Relaxed crystal structures

ZnIn4P4S (R3m), relaxed in r2SCAN+rVV10:
{"group": "R3m", "cell": {"a": 4.113, "c": 50.026}, "sites": [["Zn", "3a", 0, 0, 0], ["In", "3a", 0, 0, 0.2001], ["In", "3a", 0, 0, 0.3966], ["In", "3a", 0, 0, 0.6015], ["In", "3a", 0, 0, 0.7983], ["P", "3a", 0, 0, 0.0461], ["P", "3a", 0, 0, 0.2513], ["P", "3a", 0, 0, 0.4478], ["P", "3a", 0, 0, 0.8495], ["S", "3a", 0, 0, 0.6516]]}

In2F3 (C2/m), relaxed in r2SCAN+rVV10:
{"group": "C2/m", "cell": {"a": 14.991, "b": 4.248, "c": 5.976, "beta": 113.25}, "sites": [["In", "4i", 0.0347, 0, 0.2506], ["In", "4i", 0.2701, 0, 0.8033], ["F", "4i", 0.0892, 0, 0.6458], ["F", "4i", 0.1953, 0, 0.379], ["F", "4i", 0.4378, 0, 0.6729]]}

In2F3 (P21/c), relaxed in r2SCAN+rVV10:
{"group": "P2_1/n", "cell": {"a": 5.642, "b": 7.711, "c": 8.63, "beta": 90.44}, "sites": [["In", "2a", 0, 0, 0], ["In", "2d", 0, 0, 0.5], ["In", "4e", 0.5057, 0.9223, 0.2705], ["F", "4e", 0.0502, 0.1281, 0.21], ["F", "4e", 0.694, 0.1435, -0.0454], ["F", "4e", 0.2067, 0.1814, 0.8861]]}

CdIn4P4S (R3m), relaxed in r2SCAN+rVV10:
{"group": "R3m", "cell": {"a": 4.156, "c": 50.997}, "sites": [["Cd", "3a", 0, 0, 0], ["In", "3a", 0, 0, 0.1988], ["In", "3a", 0, 0, 0.3988], ["In", "3a", 0, 0, 0.5985], ["In", "3a", 0, 0, 0.7988], ["P", "3a", 0, 0, 0.0491], ["P", "3a", 0, 0, 0.2492], ["P", "3a", 0, 0, 0.4491], ["P", "3a", 0, 0, 0.8491], ["S", "3a", 0, 0, 0.6475]]}

AgInSe2 (I-42d), no spin, relaxed in r2SCAN+rVV10:
{"group": "I-42d", "cell": {"a": 6.118, "c": 11.799}, "sites": [["Ag", "4a", 0, 0, 0], ["In", "4b", 0, 0, 0.5], ["Se", "8d", 0.2555, 0.25, 0.125]]}
